Relaxed surfaces of YLiTe2 (R-3m)

Miller indices refer to the conventional cell with roughly a = 4.3 Å, c = 21.1 Å. A slab's termination, or an adsorbate's site, needn't be the most stable one. Unless it was free, the lattice is the bulk crystal's, which may come from another functional.

A (0001) slab (4 Li, 8 Te and 4 Y atoms), relaxed in r2SCAN:
16
Lattice="4.3496 0 0 0 7.5337 0 0 0 29.4603" pbc="T T F"
Li 0 0.042 8.484
Te 0 2.539 9.407
Te 2.175 6.255 9.375
Y 2.175 1.288 11.18
Y 0 4.991 11.206
Te 2.175 3.779 12.992
Te 0 7.52 12.972
Li 2.175 6.326 14.686
Li 0 2.463 14.774
Te 2.175 1.269 16.489
Te 0 5.01 16.468
Y 2.175 3.798 18.254
Y 0 7.501 18.28
Te 0 2.535 20.085
Te 2.175 6.251 20.054
Li 2.175 1.214 20.977

A (0001) slab (2 Li, 4 Te and 2 Y atoms), relaxed in r2SCAN with the first 4 atoms held:
8
Lattice="4.3496 0 0 -2.1748 3.7669 0 0 0 27.7101" pbc="T T F"
Y 2.175 1.256 11.19
Te 0 0 12.98
Li 0 2.511 14.73
Te 2.175 1.256 16.48
Li 0 0 8.445
Te 0 2.511 9.227
Y 0 0 18.372
Te 0 2.511 20.063

A (10-17) slab (14 Li, 28 Te and 14 Y atoms), relaxed in r2SCAN:
56
Lattice="8.6992 0 0 -2.1748 11.2863 0 0 0 31.8412" pbc="T T F"
Te 2.176 4.414 8.199
Te 6.522 4.409 8.202
Li -0.003 6.009 8.203
Y 0.005 2.421 9.099
Y 4.343 2.432 9.075
Te 2.183 0.325 9.266
Te 6.514 0.341 9.259
Li 2.225 9.872 10.17
Li 6.466 9.868 10.169
Te -0.002 7.557 10.494
Te 4.35 7.565 10.535
Y 2.204 5.471 11.115
Y 6.494 5.467 11.114
Te 0.001 3.376 11.897
Te 4.347 3.35 11.885
Li 2.164 1.156 12.097
Li 6.535 1.171 12.107
Te 2.167 10.479 12.954
Te 6.531 10.48 12.951
Y 0.001 8.356 13.532
Y 4.348 8.354 13.513
Te 2.17 6.252 14.108
Te 6.528 6.252 14.109
Li -0.001 4.162 14.827
Li 4.351 4.157 14.848
Te 6.523 2.106 15.349
Te 2.176 2.109 15.358
Y 4.355 -0.001 15.921
Y 8.694 0.001 15.92
Te -0.001 9.177 16.483
Te 4.351 9.181 16.493
Li 2.176 7.125 17.014
Li 6.523 7.129 16.993
Te 0.005 5.034 17.733
Te 4.346 5.035 17.732
Y 2.174 2.931 18.309
Y 6.526 2.932 18.329
Te 0.008 0.807 18.887
Te 4.343 0.807 18.89
Li 0.011 10.13 19.745
Li 4.339 10.116 19.734
Te 2.174 7.911 19.944
Te 6.527 7.936 19.957
Y -0.029 5.815 20.726
Y 4.38 5.819 20.727
Te 2.177 3.73 21.348
Te 6.524 3.721 21.306
Li -0.05 1.414 21.671
Li 4.408 1.418 21.672
Te 4.36 10.946 22.582
Te -0.008 10.962 22.575
Y 2.17 8.866 22.742
Y 6.531 8.854 22.766
Li 2.178 5.277 23.638
Te -0.001 6.872 23.642
Te 4.352 6.878 23.639

A (10-14) slab (5 Li, 10 Te and 5 Y atoms), relaxed in r2SCAN:
20
Lattice="4.3496 0 0 0 8.6807 0 0 0 27.6124" pbc="T T F"
Te 0 0.004 7.445
Te 0 4.262 7.588
Y 2.175 2.084 7.842
Li 2.175 6.671 7.829
Li 0 8.658 10.36
Y 0 4.363 10.678
Te 2.175 6.542 10.708
Te 2.175 2.136 10.803
Li 2.175 2.161 13.806
Te 0 4.325 13.761
Y 2.175 6.501 13.806
Te 0 8.678 13.852
Te 2.175 2.186 16.809
Te 2.175 6.46 16.904
Y 0 8.64 16.934
Li 0 4.344 17.252
Y 2.175 2.238 19.77
Li 2.175 6.332 19.783
Te 0 0.06 20.024
Te 0 4.317 20.167

A (1 0 -1 10) slab (7 Li, 14 Te and 7 Y atoms), relaxed in r2SCAN with the first 10 atoms held:
28
Lattice="4.3496 0 0 0 14.4148 0 0 0 28.2859" pbc="T T F"
Li 0 5.216 12.293
Y 2.175 12.424 12.293
Te 2.175 3.263 13.201
Te 0 10.451 13.235
Y 0 1.29 14.143
Li 2.175 8.498 14.143
Te 0 6.544 15.051
Te 2.175 13.732 15.085
Y 2.175 4.571 15.993
Li 0 11.779 15.993
Te 0 7.675 7.737
Y 2.175 5.882 8.853
Li 0 12.712 9.258
Te 0 3.827 9.442
Te 2.175 11.128 9.454
Y 0 9.102 10.372
Li 2.175 2.399 10.512
Te 0 0.024 11.338
Te 2.175 7.235 11.515
Te 2.175 9.76 16.771
Te 0 2.557 16.948
Li 2.175 0.181 17.774
Y 0 7.893 17.914
Te 2.175 5.867 18.832
Te 0 13.168 18.844
Li 0 4.283 19.028
Y 2.175 11.113 19.433
Te 0 9.32 20.549
